Relaxed surfaces of Cr2Mo3O12 (R-3)

Miller indices refer to the conventional cell with roughly a = 9.1 Å, c = 23.2 Å. A slab's termination, or an adsorbate's site, needn't be the most stable one. Unless it was free, the lattice is the bulk crystal's, which may come from another functional.

A (01-12) slab with O2H added as an adsorbate (Cr8HMo12O50, net moment 1 μB), relaxed in r2SCAN+U with the first 20 atoms held:
71
Lattice="9.1268 0 0 0 9.4722 0 0 0 27.8528" pbc="T T F"
O 5.453 2.315 6.019
O 8.678 6.557 6.195
O 6.063 6.782 7.322
Mo 5.88 1.663 7.515
Mo 7.764 6.259 7.582
O 5.448 9.393 7.558
O 7.66 1.817 7.764
O 7.827 4.498 7.982
Cr 4.63 7.758 8.075
O 1.206 1.564 8.203
Cr 9.036 3.025 8.218
O 1.422 4.279 8.232
O 3.664 6.07 8.253
O 2.94 8.73 8.317
O 4.962 2.525 8.788
O 8.447 7.181 8.946
Mo 2.012 0.414 9.276
Mo 2.541 5.171 9.27
O 5.087 7.832 9.907
O 8.828 3.018 10.085
O 1.615 6.32 10.229
O 0.828 9.033 10.254
O 3.091 1.274 10.379
O 3.381 4.073 10.372
Cr 4.564 2.542 10.68
Cr 0.013 7.334 10.74
O 5.739 0.972 10.981
O 6.118 3.713 11
O 8.25 5.632 11.214
Mo 7.845 3.924 11.275
Mo 5.836 8.706 11.27
O 7.531 8.269 11.374
O 0.821 7.528 12.514
O 4.117 2.554 12.619
O 4.977 8.261 12.738
O 8.301 3.294 12.842
O 1.57 2.558 13.982
Mo 3.265 2.129 14.095
O 0.873 5.196 14.135
Mo 1.243 6.922 14.101
O 3.372 0.396 14.389
O 2.964 7.17 14.428
Cr 9.104 3.512 14.606
Cr 4.554 8.306 14.678
O 6.039 0.118 14.872
O 5.759 6.787 15.041
O 8.303 1.818 15.124
O 7.489 4.51 15.096
O 0.187 7.77 15.25
O 3.991 3.008 15.472
Mo 7.091 0.931 16.034
Mo 6.605 5.654 16.098
O 0.672 3.699 16.417
O 4.252 8.413 16.582
O 6.139 2.065 17.008
O 5.482 4.74 17.108
O 7.852 9.223 17.096
O 1.438 6.399 17.195
O 7.774 6.462 17.155
Cr 0.082 7.816 17.211
Cr 4.493 3.066 17.288
O 1.473 9.131 17.25
Mo 1.399 4.684 17.696
Mo 3.184 9.222 17.775
O 3.657 1.485 17.913
O 3.047 4.095 18.02
O 0.419 4.641 19.119
O 9.01 7.937 19.13
O 3.367 8.453 19.267
H 9.057 6.044 19.538
O 8.868 6.95 19.989
